Relaxed structures from a DFT study of the gas-phase silylation Ni(CH2CHCH2)Cp + Si2H6 → Ni(SiH3)Cp + SiH3CH2CHCH2

They can include metastable forms and fragments. Learned potentials proposed many of the starting structures.

The products' complex (8 C, 16 H, 1 Ni and 2 Si atoms, singlet), relaxed in ωB97X-D3(BJ):
27
pbc="F F F"
Ni 0.569 0.209 0.293
C -2.35 -0.465 0.552
H -2.263 -1.463 1.006
H -3.335 -0.064 0.849
C -1.264 0.453 1.06
H -1.456 1.519 0.888
C -0.333 0.117 2.053
H -0.368 -0.867 2.529
H 0.143 0.904 2.646
C 2.36 0.236 -0.697
H 3.058 -0.597 -0.781
C 1.298 0.541 -1.633
H 1.013 -0.064 -2.492
C 0.699 1.745 -1.211
H -0.153 2.236 -1.681
C 1.395 2.207 -0.041
H 1.153 3.107 0.524
C 2.447 1.31 0.243
H 3.155 1.38 1.068
Si -2.348 -0.668 -1.316
H -3.629 -1.298 -1.746
H -1.231 -1.529 -1.775
H -2.243 0.659 -1.979
Si 0.861 -1.975 0.38
H 1.274 -2.59 -0.916
H -0.368 -2.708 0.804
H 1.918 -2.335 1.373
